Relaxed surfaces of Pd9Zn10 (Immm)

Miller indices refer to the conventional cell with roughly a = 2.9 Å, b = 3.3 Å, c = 54.9 Å. A slab's termination, or an adsorbate's site, needn't be the most stable one. Unless it was free, the lattice is the bulk crystal's, which may come from another functional.

A (001) slab (9 Pd and 10 Zn atoms), relaxed in r2SCAN:
19
Lattice="2.889 0 0 0 3.3353 0 0 0 40.3041" pbc="T T F"
Zn 0 0 7.278
Pd 1.445 1.668 8.566
Zn 0 0 10.073
Pd 1.445 1.668 11.487
Zn 0 0 12.939
Pd 1.445 1.668 14.377
Zn 0 0 15.824
Pd 1.445 1.668 17.264
Zn 0 0 18.708
Pd 1.445 1.668 20.152
Zn 0 0 21.596
Pd 1.445 1.668 23.04
Zn 0 0 24.48
Pd 1.445 1.668 25.927
Zn 0 0 27.365
Pd 1.445 1.668 28.817
Zn 0 0 30.231
Pd 1.445 1.668 31.738
Zn 0 0 33.026

A (110) slab (45 Pd and 50 Zn atoms), relaxed in r2SCAN:
95
Lattice="4.4126 0 0 -2.2063 27.4496 0 0 0 23.0148" pbc="T T F"
Zn 2.458 13.046 6.966
Zn 0.252 14.404 6.966
Zn 2.46 1.452 7.071
Zn 2.458 4.355 7.075
Zn 2.456 7.25 7.081
Zn 2.454 10.16 7.085
Zn 0.248 17.29 7.085
Zn 0.25 20.199 7.081
Zn 0.251 23.095 7.075
Zn 0.253 25.997 7.071
Pd 0.26 11.654 7.222
Pd 2.466 15.795 7.222
Pd 0.262 0 7.261
Pd 0.262 2.901 7.261
Pd 0.26 5.802 7.266
Pd 0.257 8.704 7.269
Pd 2.463 18.746 7.269
Pd 2.466 21.647 7.266
Pd -1.945 24.548 7.261
Pd 2.595 0 9.318
Pd 2.594 2.896 9.317
Pd 2.591 5.792 9.319
Pd 2.584 8.695 9.315
Zn 0.38 10.179 9.341
Pd 2.575 11.625 9.293
Zn 0.368 13.059 9.327
Zn 2.574 14.392 9.328
Pd 0.368 15.825 9.293
Zn 2.586 17.271 9.342
Pd 0.377 18.755 9.316
Pd 0.384 21.657 9.319
Pd 0.387 24.554 9.317
Zn 0.396 1.452 9.353
Zn 0.394 4.351 9.357
Zn 0.389 7.255 9.362
Zn 2.594 20.195 9.363
Zn -1.813 23.099 9.358
Zn -1.81 25.998 9.353
Pd 0.63 0 11.507
Zn 2.836 1.451 11.507
Pd 0.629 2.898 11.507
Zn 2.836 4.349 11.507
Pd 0.629 5.802 11.507
Zn 2.836 7.251 11.507
Pd 0.629 8.711 11.507
Zn 2.836 10.158 11.507
Pd 0.63 11.613 11.507
Zn 2.836 13.002 11.508
Zn 0.63 14.447 11.507
Pd 2.836 15.836 11.508
Zn 0.63 17.292 11.508
Pd 2.836 18.738 11.508
Zn 0.63 20.198 11.508
Pd -1.576 21.648 11.508
Zn 0.63 23.101 11.508
Pd -1.577 24.552 11.508
Zn 0.63 25.999 11.507
Pd 3.077 0 13.697
Zn 0.863 1.452 13.661
Pd 3.078 2.895 13.698
Zn 0.866 4.351 13.657
Pd 3.081 5.792 13.696
Zn 0.871 7.255 13.652
Pd 3.088 8.695 13.699
Zn 0.879 10.178 13.673
Pd 3.097 11.625 13.722
Zn 0.891 13.058 13.687
Zn 3.097 14.391 13.688
Pd 0.89 15.824 13.722
Zn -1.327 17.271 13.674
Pd 0.882 18.754 13.699
Zn -1.336 20.195 13.652
Pd 0.875 21.657 13.696
Zn -1.341 23.099 13.658
Pd 0.871 24.554 13.698
Zn -1.343 25.998 13.662
Pd 0.999 5.803 15.748
Pd 1.002 8.704 15.746
Pd -1.204 18.745 15.746
Pd -1.207 21.647 15.749
Pd 0.997 0 15.754
Pd 0.998 2.901 15.754
Pd 0.999 11.654 15.793
Pd -1.208 15.795 15.793
Pd -1.209 24.549 15.754
Zn 3.212 1.453 15.944
Zn 3.214 4.355 15.94
Zn 3.216 7.25 15.934
Zn 3.217 10.16 15.929
Zn 1.011 17.289 15.93
Zn 1.009 20.199 15.934
Zn 1.007 23.095 15.94
Zn 1.006 25.997 15.944
Zn 3.214 13.045 16.049
Zn 1.007 14.403 16.048

A (0 1 19) slab (45 Pd and 50 Zn atoms), relaxed in r2SCAN with the first 19 atoms held:
95
Lattice="2.889 0 0 1.4445 41.9219 0 0 0 23.0662" pbc="T T F"
Pd 1.445 0.933 11.533
Zn 2.889 3.14 11.533
Pd 1.445 5.346 11.534
Zn 2.889 7.553 11.532
Pd 1.445 9.758 11.534
Zn 2.889 11.969 11.528
Pd 1.445 14.174 11.53
Zn 2.889 16.389 11.52
Pd 1.445 18.607 11.508
Zn 2.889 20.797 11.526
Zn 1.445 22.991 11.54
Zn 1.445 27.399 11.546
Pd 2.889 29.614 11.536
Zn 1.445 31.819 11.538
Pd 2.889 34.03 11.533
Zn 1.445 36.235 11.534
Pd 2.889 38.443 11.532
Zn 1.445 40.649 11.533
Pd 2.889 25.182 11.558
Zn 1.447 18.154 6.956
Zn 2.89 2.724 7.093
Zn 2.89 7.123 7.091
Zn 2.89 11.511 7.092
Zn 2.89 15.868 7.07
Zn 1.446 22.561 7.143
Zn 1.447 26.992 7.117
Zn 1.446 31.412 7.099
Zn 1.446 35.829 7.095
Zn 1.446 40.239 7.093
Pd 1.447 0.531 7.285
Pd 1.446 4.934 7.284
Pd 1.446 9.329 7.283
Pd 1.446 13.705 7.275
Pd 2.89 20.312 7.312
Pd 2.891 24.782 7.302
Pd 2.891 29.211 7.291
Pd 2.891 33.63 7.286
Pd 2.891 38.044 7.284
Pd 1.446 2.873 9.341
Pd 1.446 7.284 9.341
Pd 1.446 11.698 9.344
Pd 1.446 16.137 9.321
Zn 2.891 18.292 9.283
Pd 2.891 31.549 9.339
Pd 2.891 35.968 9.34
Pd 2.891 40.383 9.34
Zn 2.891 0.675 9.381
Zn 2.89 5.087 9.381
Zn 2.89 9.501 9.381
Zn 2.89 13.926 9.371
Zn 1.446 20.495 9.407
Pd 2.89 22.671 9.375
Zn 1.446 24.916 9.406
Pd 2.891 27.124 9.354
Zn 1.446 29.342 9.389
Zn 1.446 33.765 9.382
Zn 1.446 38.184 9.38
Zn 2.887 1.191 13.685
Pd 1.443 3.405 13.727
Zn 2.887 5.605 13.686
Pd 1.443 7.82 13.726
Zn 2.887 10.024 13.685
Pd 1.443 12.239 13.728
Zn 2.887 14.446 13.678
Pd 1.443 16.665 13.712
Zn 2.888 18.872 13.66
Pd 1.443 21.117 13.691
Zn 2.888 23.294 13.659
Pd 2.887 27.652 13.745
Zn 1.443 29.862 13.695
Pd 2.887 32.09 13.722
Zn 1.443 34.287 13.686
Pd 2.887 36.504 13.725
Zn 1.443 38.702 13.685
Pd 2.887 40.915 13.725
Zn 1.443 25.496 13.783
Pd 1.442 1.336 15.782
Pd 1.442 5.745 15.782
Pd 1.443 10.158 15.781
Pd 1.442 14.577 15.776
Pd 1.443 19.006 15.765
Pd 1.443 23.476 15.754
Pd 2.888 30.083 15.791
Pd 2.888 34.459 15.783
Pd 2.887 38.854 15.782
Zn 2.887 16.797 15.949
Zn 2.887 21.228 15.923
Zn 2.887 3.549 15.973
Zn 2.887 7.959 15.971
Zn 2.887 12.377 15.968
Zn 1.444 27.921 15.996
Zn 1.444 32.278 15.974
Zn 1.443 36.666 15.976
Zn 1.443 41.064 15.973
Zn 2.886 25.634 16.11
